Relaxed surfaces of PdLiMg2 (Fm-3m)

Miller indices refer to the conventional cell with roughly a = 6.4 Å. A slab's termination, or an adsorbate's site, needn't be the most stable one. Unless it was free, the lattice is the bulk crystal's, which may come from another functional.

A (110) slab (4 Li, 8 Mg and 4 Pd atoms), relaxed in RPBE:
16
Lattice="4.6452 0 0 0 6.5694 0 0 0 21.2879" pbc="T T F"
Mg 2.323 1.543 7.147
Li 0 3.285 7.134
Mg 2.323 5.026 7.147
Pd 0 0 7.403
Pd 2.323 3.285 9.38
Li 2.323 0 9.463
Mg 0 1.649 9.533
Mg 0 4.92 9.533
Mg 2.323 1.636 11.755
Li 0 3.285 11.824
Mg 2.323 4.934 11.755
Pd 0 0 11.908
Pd 2.323 3.285 13.885
Mg 0 1.742 14.141
Mg 0 4.828 14.141
Li 2.323 0 14.153

A (110) slab with H added as an adsorbate (1 H, 8 Li, 16 Mg and 8 Pd atoms), relaxed in RPBE with the first 16 atoms held:
33
Lattice="4.6452 6.5694 0 -4.6452 6.5694 0 0 0 21.2879" pbc="T T F"
Li 0 3.285 5.884
Mg -2.323 5.026 5.897
Mg 2.323 5.026 5.897
Mg -2.323 8.112 5.897
Mg 2.323 8.112 5.897
Li 0 9.854 5.884
Pd 0 0 6.153
Pd 0 6.569 6.153
Pd -2.323 3.285 8.13
Pd 2.323 3.285 8.13
Li -2.323 6.569 8.213
Li 2.323 6.569 8.213
Mg 0 1.649 8.283
Mg 0 4.92 8.283
Mg 0 8.219 8.283
Mg 0 11.49 8.283
Mg 2.317 4.932 10.483
Mg -2.336 4.969 10.546
Pd 0.03 6.569 10.521
Mg -2.336 8.17 10.546
Mg 2.317 8.206 10.483
Li -0.012 3.332 10.594
Li -0.012 9.806 10.594
Pd 4.628 6.57 10.672
Pd 2.264 3.346 12.622
Pd 2.264 9.792 12.622
Li 2.361 6.569 12.831
Mg -0.012 1.781 12.87
Mg -0.098 4.909 12.9
Mg -0.098 8.228 12.899
Mg -0.012 11.356 12.871
Li -2.33 6.569 13.19
H -0.612 6.568 13.935

A (110) slab with H added as an adsorbate (1 H, 8 Li, 16 Mg and 8 Pd atoms), relaxed in RPBE with the first 16 atoms held:
33
Lattice="4.6452 6.5694 0 -4.6452 6.5694 0 0 0 21.2879" pbc="T T F"
Li 0 3.285 5.884
Mg -2.323 5.026 5.897
Mg 2.323 5.026 5.897
Mg -2.323 8.112 5.897
Mg 2.323 8.112 5.897
Li 0 9.854 5.884
Pd 0 0 6.153
Pd 0 6.569 6.153
Pd -2.323 3.285 8.13
Pd 2.323 3.285 8.13
Li -2.323 6.569 8.213
Li 2.323 6.569 8.213
Mg 0 1.649 8.283
Mg 0 4.92 8.283
Mg 0 8.219 8.283
Mg 0 11.49 8.283
Mg -2.317 4.965 10.543
Mg 2.317 4.965 10.543
Pd 0 6.569 10.495
Mg -2.317 8.173 10.543
Mg 2.317 8.173 10.543
Pd 0 0 10.614
Li 0 3.294 10.566
Li 0 9.845 10.566
Pd -2.323 3.285 12.633
Pd 2.323 3.285 12.633
Mg 0 1.712 12.857
Mg 0 4.825 12.856
Mg 0 8.314 12.856
Mg 0 11.427 12.857
Li -2.191 6.569 13.164
Li 2.191 6.569 13.164
H 0 6.569 13.88

A (110) slab with H added as an adsorbate (1 H, 8 Li, 16 Mg and 8 Pd atoms), relaxed in RPBE with the first 16 atoms held:
33
Lattice="4.6452 6.5694 0 -4.6452 6.5694 0 0 0 21.2879" pbc="T T F"
Li 0 3.285 5.884
Mg -2.323 5.026 5.897
Mg 2.323 5.026 5.897
Mg -2.323 8.112 5.897
Mg 2.323 8.112 5.897
Li 0 9.854 5.884
Pd 0 0 6.153
Pd 0 6.569 6.153
Pd -2.323 3.285 8.13
Pd 2.323 3.285 8.13
Li -2.323 6.569 8.213
Li 2.323 6.569 8.213
Mg 0 1.649 8.283
Mg 0 4.92 8.283
Mg 0 8.219 8.283
Mg 0 11.49 8.283
Li -0.032 3.285 10.516
Mg -2.351 4.929 10.488
Mg 2.307 4.923 10.508
Mg -2.338 8.216 10.508
Mg 2.294 8.21 10.488
Li -0.068 9.854 10.581
Pd -0.009 0.031 10.689
Pd -0.009 6.539 10.689
Pd 2.208 9.854 12.608
Pd 2.226 3.285 12.699
Mg -0.072 1.762 12.893
Mg -0.072 4.807 12.893
Li -2.412 6.522 12.853
Li 2.234 6.616 12.853
Mg -0.112 8.312 12.867
Mg -0.112 11.396 12.867
H 0.985 3.285 13.937

A (110) slab with CO added as an adsorbate (1 C, 8 Li, 16 Mg, 1 O and 8 Pd atoms), relaxed in RPBE with the first 16 atoms held:
34
Lattice="4.6452 6.5694 0 -4.6452 6.5694 0 0 0 21.2879" pbc="T T F"
Li 0 3.285 5.884
Mg -2.323 5.026 5.897
Mg 2.323 5.026 5.897
Mg -2.323 8.112 5.897
Mg 2.323 8.112 5.897
Li 0 9.854 5.884
Pd 0 0 6.153
Pd 0 6.569 6.153
Pd -2.323 3.285 8.13
Pd 2.323 3.285 8.13
Li -2.323 6.569 8.213
Li 2.323 6.569 8.213
Mg 0 1.649 8.283
Mg 0 4.92 8.283
Mg 0 8.219 8.283
Mg 0 11.49 8.283
Li 0.004 3.285 10.543
Mg -2.323 4.947 10.485
Mg 2.323 4.891 10.534
Mg -2.323 8.248 10.534
Mg 2.323 8.192 10.485
Li -0.004 9.854 10.543
Pd 0 0 10.633
Pd 0 6.569 10.633
Pd -2.323 3.284 12.597
Mg -0.009 1.731 12.817
Mg -0.01 4.839 12.816
Mg 0.009 8.3 12.817
Mg 0.01 11.408 12.816
Pd 2.323 3.286 12.891
Li -2.323 6.576 12.88
Li 2.323 6.563 12.879
C 2.323 3.295 14.834
O 2.323 3.297 15.998
